Relaxed crystal structures

WMoO6 (P-6), relaxed in r2SCAN+U:
{"group": "P-6", "cell": {"a": 10.709, "c": 3.716}, "sites": [["W", "3j", 0.3584, 0.4684, 0], ["O", "3j", 0.5807, 0.5028, 0], ["O", "3j", 0.2136, 0.5015, 0], ["O", "3j", 0.2753, 0.2862, 0], ["Mo", "3k", 0.6513, 0.5413, 0.5], ["O", "3k", 0.424, 0.5043, 0.5], ["O", "3k", 0.7865, 0.4992, 0.5], ["O", "3k", 0.7377, 0.7208, 0.5]]}

WMoO6 (Pnma), relaxed in r2SCAN+U:
{"group": "Pnma", "cell": {"a": 7.34, "b": 3.734, "c": 16.485}, "sites": [["W", "4c", 0.1454, 0.25, 0.2658], ["Mo", "4c", 0.8352, 0.25, 0.457], ["O", "4c", 0.1405, 0.75, 0.2465], ["O", "4c", 0.3936, 0.25, 0.2773], ["O", "4c", 0.0755, 0.25, 0.3663], ["O", "4c", 0.7081, 0.25, 0.3687], ["O", "4c", 0.0821, 0.25, 0.5348], ["O", "4c", 0.677, 0.25, 0.53]]}

WMoO6 (P21/c), relaxed in r2SCAN+U:
{"group": "P2_1/c", "cell": {"a": 7.257, "b": 16.559, "c": 10.383, "beta": 134.25}, "sites": [["W", "4e", 0.0097, 0.2341, 0.3691], ["W", "4e", 0.4868, 0.734, 0.6297], ["Mo", "4e", 0.2083, 0.0433, 0.8754], ["Mo", "4e", 0.2917, 0.5432, 0.1246], ["O", "4e", 0.0427, 0.0347, 0.6252], ["O", "4e", 0.0473, 0.6331, 0.1252], ["O", "4e", 0.0478, 0.529, 0.3758], ["O", "4e", 0.0805, 0.1317, 0.8745], ["O", "4e", 0.1896, 0.7252, 0.5854], ["O", "4e", 0.2389, 0.225, 0.3433], ["O", "4e", 0.2652, 0.7453, 0.8742], ["O", "4e", 0.3074, 0.2488, 0.626], ["O", "4e", 0.4174, 0.6316, 0.1234], ["O", "4e", 0.4519, 0.1331, 0.8735], ["O", "4e", 0.4529, 0.0291, 0.625], ["O", "4e", 0.4574, 0.5352, 0.3749]]}

WMoO6 (Pnma), relaxed in HSE06:
{"group": "Pnma", "cell": {"a": 7.338, "b": 3.715, "c": 16.702}, "sites": [["W", "4c", 0.1549, 0.25, 0.2666], ["Mo", "4c", 0.8393, 0.25, 0.4552], ["O", "4c", 0.1455, 0.75, 0.2467], ["O", "4c", 0.4003, 0.25, 0.2768], ["O", "4c", 0.0855, 0.25, 0.3651], ["O", "4c", 0.719, 0.25, 0.3674], ["O", "4c", 0.0785, 0.25, 0.5353], ["O", "4c", 0.6772, 0.25, 0.524]]}

WMoO6 (P2/m), relaxed in r2SCAN+U:
{"group": "P2/m", "cell": {"a": 7.633, "b": 3.72, "c": 7.757, "beta": 89.81}, "sites": [["W", "2m", 0.2664, 0, 0.2816], ["Mo", "2m", 0.7673, 0, 0.2178], ["O", "2m", 0.4975, 0, 0.2877], ["O", "2m", -0.0029, 0, 0.2108], ["O", "2m", 0.2139, 0, 0.5015], ["O", "2m", 0.2843, 0, 1.0004], ["O", "2n", 0.2395, 0.5, 0.2432], ["O", "2n", 0.7421, 0.5, 0.254]]}

WO3 (P6/m), relaxed in r2SCAN+U:
{"group": "P6/m", "cell": {"a": 10.269, "c": 3.757}, "sites": [["W", "6j", 0.4217, 0.1881, 0], ["O", "6j", 0.2743, -0.0043, 0], ["O", "6j", 0.5804, 0.1619, 0], ["O", "6k", 0.4204, 0.2126, 0.5]]}

WMoO6 (P3), relaxed in r2SCAN+U:
{"group": "P3", "cell": {"a": 10.151, "c": 3.872}, "sites": [["W", "3d", 0.4222, 0.1882, 0.02], ["O", "3d", 0.2737, 0.9924, -0.0265], ["O", "3d", 0.5841, 0.1616, -0.0235], ["O", "3d", 0.4211, 0.204, 0.4784], ["Mo", "3d", 0.5797, 0.8146, 0.0328], ["O", "3d", 0.7302, 0.0078, -0.0239], ["O", "3d", 0.4199, 0.838, -0.0215], ["O", "3d", 0.5793, 0.7954, 0.4781]]}

WO3 (P2/c), relaxed in r2SCAN+U:
{"group": "P2/c", "cell": {"a": 10.111, "b": 3.88, "c": 20.197, "beta": 120.05}, "sites": [["W", "4g", 0.1939, 0.0585, 0.2109], ["W", "4g", 0.5786, 0.0584, 0.3863], ["W", "4g", 0.2282, 0.0605, 0.4032], ["O", "4g", 0.1624, 0.0114, 0.2917], ["O", "4g", 0.4171, 0.01, 0.2897], ["O", "4g", 0.4212, 0.0131, 0.4192], ["O", "4g", 0.2049, 0.5136, 0.2105], ["O", "4g", 0.5795, 0.5128, 0.3922], ["O", "4g", 0.2163, 0.515, 0.3978], ["O", "4g", 0.0063, 1.0089, 0.364], ["O", "4g", 0.2719, 1.0082, 0.1391], ["O", "4g", 0.7218, -0.004, 0.4968]]}

W2MoO9 (P-1), relaxed in r2SCAN+U:
{"group": "P-1", "cell": {"a": 7.327, "b": 3.781, "c": 12.325, "alpha": 80.83, "beta": 82.93, "gamma": 90.22}, "sites": [["W", "2i", 0.7142, 0.9512, 0.1816], ["W", "2i", 0.2221, 0.8922, 0.1384], ["Mo", "2i", 0.3515, 0.779, 0.4403], ["O", "2i", 0.717, 0.4362, 0.1612], ["O", "2i", 0.9633, 0.9062, 0.1939], ["O", "2i", 0.617, 0.8548, 0.3197], ["O", "2i", 0.2168, 0.4071, 0.1609], ["O", "2i", 0.4751, 0.9394, 0.1269], ["O", "2i", 0.1988, -0.0178, -0.0027], ["O", "2i", 0.2486, 0.8312, 0.3195], ["O", "2i", 0.5721, 0.7252, 0.5481], ["O", "2i", 0.1716, 0.7292, 0.5396]]}

WMo2O6 (I4/m), relaxed in r2SCAN+U:
{"group": "I4/m", "cell": {"a": 10.611, "c": 9.456}, "sites": [["W", "8h", 0.3554, 0.1717, 0], ["Mo", "16i", 0.3482, 0.1651, 0.3332], ["O", "8h", 0.1729, 0.2064, 0], ["O", "16i", 0.1516, 0.2117, 0.3428], ["O", "8h", 0.5332, 0.1734, 0], ["O", "16i", 0.5457, 0.1539, 0.3546]]}

WO3 (P6/m), relaxed in PBEsol:
{"group": "P6/m", "cell": {"a": 10.249, "c": 3.764}, "sites": [["W", "6j", 0.4218, 0.1899, 0], ["O", "6j", 0.2747, 0.9952, 0], ["O", "6j", 0.5815, 0.163, 0], ["O", "6k", 0.4198, 0.2116, 0.5]]}
